Relaxed structures: ScNi2Au

One point defect at a time was put into ScNi2Au: Sc vacancy; Sc-on-Ni antisite; Au vacancy. The perfect cell has 32 atoms. Its lattice was held, and the atoms relaxed.

A neutral Sc vacancy in ScNi2Au (P4/mmm), 32-atom cell, relaxed in r2SCAN:
{"group": "I4/mmm", "cell": {"a": 7.844, "c": 14.648}, "sites": [["Au", "8f", 0.25, 0.25, 0.25], ["Au", "8h", 0.2423, 0.2423, 0], ["Ni", "16n", 0, 0.2452, 0.1238], ["Ni", "16n", 0, 0.2498, 0.3761], ["Sc", "2b", 0, 0, 0.5], ["Sc", "4c", 0, 0.5, 0], ["Sc", "4d", 0, 0.5, 0.25], ["Sc", "4e", 0, 0, 0.2512]]}

A neutral Sc vacancy in ScNi2Au (P4/mmm), 32-atom cell, relaxed in PBEsol:
{"group": "I4/mmm", "cell": {"a": 7.799, "c": 14.538}, "sites": [["Au", "8f", 0.25, 0.25, 0.25], ["Au", "8h", 0.2425, 0.2425, 0], ["Ni", "16n", 0, 0.2452, 0.1238], ["Ni", "16n", 0, 0.2498, 0.3761], ["Sc", "2b", 0, 0, 0.5], ["Sc", "4c", 0, 0.5, 0], ["Sc", "4d", 0, 0.5, 0.25], ["Sc", "4e", 0, 0, 0.251]]}

A neutral Sc vacancy in ScNi2Au (P4/mmm), 32-atom cell, relaxed in r2SCAN+rVV10:
{"group": "I4/mmm", "cell": {"a": 7.813, "c": 14.592}, "sites": [["Au", "8f", 0.25, 0.25, 0.25], ["Au", "8h", 0.2421, 0.2421, 0], ["Ni", "16n", 0, 0.2446, 0.1237], ["Ni", "16n", 0, 0.25, 0.3761], ["Sc", "2b", 0, 0, 0.5], ["Sc", "4c", 0, 0.5, 0], ["Sc", "4d", 0, 0.5, 0.25], ["Sc", "4e", 0, 0, 0.2513]]}

A neutral Sc-on-Ni antisite in ScNi2Au (P4/mmm), 32-atom cell, relaxed in r2SCAN:
{"group": "Immm", "cell": {"a": 7.844, "b": 7.844, "c": 14.648}, "sites": [["Au", "8l", 0, 0.2445, 0.3751], ["Au", "8l", 0, 0.2491, 0.1292], ["Ni", "2b", 0, 0.5, 0.5], ["Ni", "2c", 0, 0, 0.5], ["Ni", "2d", 0, 0.5, 0], ["Ni", "4i", 0, 0, 0.2504], ["Ni", "4j", 0, 0.5, 0.2498], ["Ni", "8k", 0.25, 0.25, 0.25], ["Ni", "8n", 0.2435, 0.2552, 0.5], ["Sc", "2a", 0, 0, 0], ["Sc", "8m", 0.2362, 0.5, 0.3664], ["Sc", "8m", 0.2475, 0.5, 0.1224]]}

A neutral Sc-on-Ni antisite in ScNi2Au (P4/mmm), 32-atom cell, relaxed in PBEsol:
{"group": "Immm", "cell": {"a": 7.799, "b": 7.799, "c": 14.538}, "sites": [["Au", "8l", 0, 0.2502, 0.3709], ["Au", "8l", 0, 0.255, 0.1249], ["Ni", "2a", 0, 0, 0], ["Ni", "2c", 0, 0, 0.5], ["Ni", "2d", 0, 0.5, 0], ["Ni", "4i", 0, 0, 0.2497], ["Ni", "4j", 0, 0.5, 0.2497], ["Ni", "8k", 0.25, 0.25, 0.25], ["Ni", "8n", 0.2444, 0.2453, 0], ["Sc", "2b", 0, 0.5, 0.5], ["Sc", "8m", 0.2369, 0, 0.1333], ["Sc", "8m", 0.2479, 0, 0.3774]]}

A neutral Sc-on-Ni antisite in ScNi2Au (P4/mmm), 32-atom cell, relaxed in r2SCAN+rVV10:
{"group": "Immm", "cell": {"a": 7.813, "b": 7.813, "c": 14.592}, "sites": [["Au", "8l", 0, 0.2447, 0.3751], ["Au", "8l", 0, 0.2494, 0.1292], ["Ni", "2b", 0, 0.5, 0.5], ["Ni", "2c", 0, 0, 0.5], ["Ni", "2d", 0, 0.5, 0], ["Ni", "4i", 0, 0, 0.2504], ["Ni", "4j", 0, 0.5, 0.25], ["Ni", "8k", 0.25, 0.25, 0.25], ["Ni", "8n", 0.2437, 0.2548, 0.5], ["Sc", "2a", 0, 0, 0], ["Sc", "8m", 0.2366, 0.5, 0.3666], ["Sc", "8m", 0.2476, 0.5, 0.1225]]}

A neutral Au vacancy in ScNi2Au (P4/mmm), 32-atom cell, relaxed in r2SCAN:
{"group": "I4/mmm", "cell": {"a": 7.844, "c": 14.648}, "sites": [["Au", "2a", 0, 0, 0], ["Au", "4c", 0, 0.5, 0], ["Au", "4d", 0, 0.5, 0.25], ["Au", "4e", 0, 0, 0.2511], ["Ni", "16n", 0, 0.2486, 0.374], ["Ni", "16n", 0, 0.2491, 0.1236], ["Sc", "8f", 0.25, 0.25, 0.25], ["Sc", "8h", 0.2379, 0.2379, 0.5]]}

A neutral Au vacancy in ScNi2Au (P4/mmm), 32-atom cell, relaxed in PBEsol:
{"group": "I4/mmm", "cell": {"a": 7.799, "c": 14.538}, "sites": [["Au", "2a", 0, 0, 0], ["Au", "4c", 0, 0.5, 0], ["Au", "4d", 0, 0.5, 0.25], ["Au", "4e", 0, 0, 0.2507], ["Ni", "16n", 0, 0.2483, 0.374], ["Ni", "16n", 0, 0.2493, 0.1235], ["Sc", "8f", 0.25, 0.25, 0.25], ["Sc", "8h", 0.2379, 0.2379, 0.5]]}

A neutral Au vacancy in ScNi2Au (P4/mmm), 32-atom cell, relaxed in r2SCAN+rVV10:
{"group": "I4/mmm", "cell": {"a": 7.813, "c": 14.592}, "sites": [["Au", "2a", 0, 0, 0], ["Au", "4c", 0, 0.5, 0], ["Au", "4d", 0, 0.5, 0.25], ["Au", "4e", 0, 0, 0.2508], ["Ni", "16n", 0, 0.2483, 0.3741], ["Ni", "16n", 0, 0.2492, 0.1236], ["Sc", "8f", 0.25, 0.25, 0.25], ["Sc", "8h", 0.2377, 0.2377, 0.5]]}
